Relaxed structures from a DFT study of a free-standing (101) film of 5 cation layers cut from tetragonal (P42/nmc) Hf0.5Zr0.5O2; indexed on a 3.6 × 3.6 × 5.2 Å cell, Hf and Zr in alternate planes, with 6 H2O taken up on each face per 45 Å² cell

They can include metastable forms, forms that only their symmetry keeps from distorting, and reference structures, such as a clean host or a free molecule. Many lattices were held, and may come from another functional. Learned potentials proposed many of the starting structures, and made any amorphous part.

A film (24 H, 10 Hf, 52 O and 10 Zr atoms), relaxed in r2SCAN+rVV10:
96
Lattice="7.1594 0 0 3.5797 6.2971 0 0 0 34.8" pbc="T T F"
H 3.756 6.04 6.994
H 6.56 6.063 7.383
O 4.419 5.852 7.665
O 7.451 5.944 7.74
H 4.138 4.995 8.08
H 7.427 5.024 8.095
H 1.619 1.098 8.684
H 5.069 1.117 8.657
H 2.866 3.179 9.036
H 4.383 3.033 9.149
H 6.439 3.107 9.065
O 3.667 3.748 9.14
H 7.967 3 9.156
O 7.228 3.691 9.175
O 1.817 1.806 9.312
O 5.353 1.787 9.295
H 0.034 0.01 9.499
H 7.173 6.289 9.513
O 3.593 6.294 10.465
O 7.168 6.282 10.489
O 5.416 3.607 11.137
O 9.01 3.61 11.14
Zr 1.843 1.4 11.404
Zr 5.414 1.397 11.393
Hf 7.217 4.428 11.535
Hf 3.638 4.449 11.55
O 3.629 2.118 12.083
O 7.203 2.124 12.063
O 8.983 5.85 12.348
O 5.362 5.848 12.351
O 7.19 4.339 13.549
O 3.608 4.334 13.564
O 1.83 1.662 13.882
O 5.416 1.658 13.888
Zr 5.405 5.669 14.418
Zr 8.988 5.67 14.417
Hf 3.624 2.467 14.472
Hf 7.203 2.476 14.476
O 3.617 0.208 15.022
O 7.199 0.206 15.034
O 5.407 3.796 15.333
O 8.972 3.797 15.334
O 3.615 2.329 16.513
O 7.194 2.328 16.517
O 5.41 5.942 16.822
O 8.984 5.943 16.82
Hf 3.618 0.47 17.428
Hf 7.197 0.466 17.422
Zr 5.407 3.647 17.386
Zr 8.985 3.647 17.385
O 3.616 4.494 17.984
O 7.196 4.489 17.996
O 1.829 1.771 18.287
O 5.403 1.77 18.288
O 3.622 0.304 19.472
O 7.198 0.302 19.469
O 5.398 3.931 19.779
O 8.992 3.932 19.782
Zr 1.821 1.645 20.334
Zr 5.401 1.642 20.335
Hf 3.616 4.746 20.391
Hf 7.194 4.734 20.392
O 3.612 2.476 20.935
O 7.191 2.488 20.887
O 5.412 6.055 21.244
O 8.992 6.054 21.252
O 7.203 4.541 22.454
O 3.642 4.558 22.456
O 1.806 2.012 22.729
O 5.409 2.016 22.741
Zr 5.389 5.963 23.26
Zr 8.975 5.971 23.269
Hf 3.6 2.713 23.389
Hf 7.189 2.723 23.438
O 3.6 0.524 23.648
O 7.187 0.526 23.679
O 5.442 4.088 24.347
O 9.011 4.091 24.327
H 5.408 4.072 25.313
H 9.017 4.089 25.304
O 3.629 2.312 25.461
O 7.243 2.333 25.509
O 1.787 0.376 25.697
O 5.368 0.42 25.668
H 1.065 1.081 25.676
H 4.633 1.113 25.659
H 2.582 0.958 25.779
H 6.157 1.006 25.765
H 3.815 3.02 26.091
H 7.526 3.002 26.146
H 4.904 5.406 26.739
H 8.759 5.372 26.727
O 8.741 4.449 27.077
O 4.619 4.544 27.14
H 2.472 4.333 27.436
H 5.282 4.34 27.806

A film (24 H, 10 Hf, 52 O and 10 Zr atoms), relaxed in r2SCAN+rVV10:
96
Lattice="7.1594 0 0 3.5797 6.2971 0 0 0 35" pbc="T T F"
H 3.706 6.037 7.018
H 6.509 6.058 7.401
O 4.368 5.849 7.69
O 7.402 5.939 7.754
H 4.088 4.991 8.104
H 7.38 5.021 8.112
H 1.57 1.096 8.704
H 5.02 1.115 8.674
H 6.392 3.106 9.088
H 2.818 3.175 9.058
H 4.335 3.029 9.17
H 7.92 2.997 9.18
O 3.62 3.744 9.162
O 7.182 3.69 9.2
O 1.769 1.803 9.332
O 5.305 1.783 9.312
H 7.146 0.006 9.519
H 7.124 6.284 9.53
O 7.12 6.279 10.507
O 10.704 6.29 10.485
O 5.37 3.602 11.156
O 8.964 3.605 11.161
Zr 1.797 1.396 11.423
Zr 5.368 1.392 11.41
Hf 3.592 4.445 11.569
Hf 7.17 4.424 11.556
O 3.583 2.113 12.102
O 7.157 2.119 12.081
O 5.316 5.842 12.37
O 8.933 5.845 12.366
O 3.56 4.329 13.583
O 7.142 4.333 13.57
O 1.783 1.655 13.9
O 5.37 1.651 13.908
Zr 5.36 5.661 14.437
Zr 8.942 5.664 14.435
Hf 3.578 2.46 14.491
Hf 7.157 2.469 14.495
O 3.57 0.202 15.04
O 7.153 0.199 15.054
O 5.359 3.788 15.351
O 8.925 3.789 15.352
O 3.567 2.32 16.532
O 7.146 2.32 16.536
O 5.364 5.932 16.839
O 8.936 5.934 16.838
Hf 3.57 0.462 17.447
Hf 7.15 0.456 17.438
Zr 5.358 3.636 17.405
Zr 8.937 3.636 17.404
O 3.568 4.486 18
O 7.149 4.478 18.018
O 1.781 1.759 18.305
O 5.353 1.76 18.306
O 3.567 0.293 19.492
O 7.146 0.291 19.486
O 5.35 3.92 19.797
O 8.95 3.919 19.798
Zr 1.782 1.629 20.354
Zr 5.362 1.627 20.354
Hf 3.57 4.738 20.408
Hf 7.149 4.72 20.408
O 7.15 2.478 20.893
O 3.572 2.461 20.963
O 5.355 6.041 21.266
O 8.938 6.038 21.266
O 3.572 4.548 22.476
O 7.14 4.523 22.472
O 1.764 2.005 22.743
O 5.38 2.001 22.745
Zr 5.359 5.945 23.286
Zr 8.947 5.951 23.287
Hf 3.574 2.695 23.382
Hf 7.154 2.71 23.455
O 3.572 0.512 23.634
O 7.153 0.512 23.696
O 5.361 4.065 24.367
O 8.907 4.079 24.361
H 5.332 4.017 25.334
H 9.033 4.086 25.324
O 3.538 2.285 25.453
O 7.144 2.292 25.521
O 1.809 0.395 25.669
O 5.35 0.387 25.677
H 1.032 1.014 25.737
H 4.576 1.006 25.745
H 2.56 1.074 25.662
H 6.097 1.052 25.706
H 3.334 2.974 26.1
H 7.099 2.989 26.183
H 9.361 5.365 26.777
H 5.42 5.474 26.769
O 9.62 4.484 27.123
O 5.306 4.592 27.22
H 3.398 4.58 27.372
H 5.892 4.595 27.982

A film (24 H, 10 Hf, 52 O and 10 Zr atoms), relaxed in r2SCAN+rVV10:
96
Lattice="7.1594 0 0 3.5797 6.2971 0 0 0 34.8" pbc="T T F"
H 3.72 6.034 7.011
H 6.521 6.057 7.403
O 4.384 5.847 7.682
O 7.413 5.938 7.757
H 4.104 4.99 8.098
H 7.391 5.019 8.114
H 1.583 1.094 8.701
H 5.034 1.113 8.677
H 6.405 3.105 9.089
H 2.834 3.176 9.054
H 4.35 3.027 9.168
H 7.934 2.997 9.178
O 3.635 3.744 9.158
O 7.195 3.689 9.2
O 1.782 1.802 9.329
O 5.319 1.782 9.315
H 7.156 0.004 9.519
H 7.137 6.284 9.531
O 7.131 6.278 10.508
O 10.717 6.289 10.485
O 5.385 3.602 11.158
O 8.978 3.605 11.159
Zr 1.813 1.396 11.42
Zr 5.383 1.392 11.413
Hf 3.607 4.444 11.57
Hf 7.186 4.425 11.557
O 3.597 2.115 12.101
O 7.173 2.119 12.083
O 5.328 5.844 12.37
O 8.944 5.845 12.367
O 3.573 4.329 13.583
O 7.154 4.334 13.57
O 1.798 1.656 13.903
O 5.381 1.653 13.907
Zr 5.371 5.664 14.437
Zr 8.954 5.665 14.435
Hf 3.591 2.463 14.493
Hf 7.169 2.469 14.495
O 3.583 0.201 15.047
O 7.164 0.203 15.047
O 5.369 3.791 15.352
O 8.939 3.792 15.353
O 3.579 2.322 16.534
O 7.159 2.321 16.536
O 5.37 5.937 16.84
O 8.953 5.937 16.841
Hf 3.582 0.461 17.444
Hf 7.162 0.463 17.449
Zr 5.372 3.64 17.405
Zr 8.95 3.641 17.404
O 3.581 4.483 18.015
O 7.16 4.488 18.005
O 1.789 1.764 18.308
O 5.369 1.764 18.309
O 3.579 0.295 19.491
O 7.162 0.298 19.494
O 5.378 3.924 19.805
O 8.941 3.925 19.799
Zr 1.79 1.634 20.355
Zr 5.368 1.636 20.358
Hf 3.578 4.726 20.412
Hf 7.162 4.741 20.415
O 3.576 2.48 20.907
O 7.161 2.469 20.962
O 5.372 6.044 21.273
O 8.95 6.05 21.269
O 3.565 4.535 22.47
O 7.187 4.55 22.484
O 5.359 2.017 22.745
O 1.795 2.003 22.764
Zr 8.943 5.937 23.289
Zr 5.359 5.973 23.29
Hf 7.151 2.705 23.397
Hf 3.585 2.713 23.464
O 3.582 0.524 23.675
O 7.137 0.52 23.678
O 5.345 4.098 24.339
O 8.997 4.049 24.372
H 5.373 4.101 25.315
H 8.962 4.059 25.337
O 3.672 2.295 25.533
O 7.165 2.423 25.511
O 1.767 0.431 25.668
H 1.028 1.097 25.66
O 5.294 0.243 25.756
H 2.551 1.028 25.771
H 4.612 0.977 25.753
H 6.47 1.811 25.8
H 3.917 2.983 26.169
H 8.53 5.838 26.341
H 7.61 3.449 26.544
H 5.037 5.358 26.763
O 7.939 4.229 27.121
O 5.013 4.435 27.098
H 5.911 4.304 27.439
H 8.52 3.853 27.789
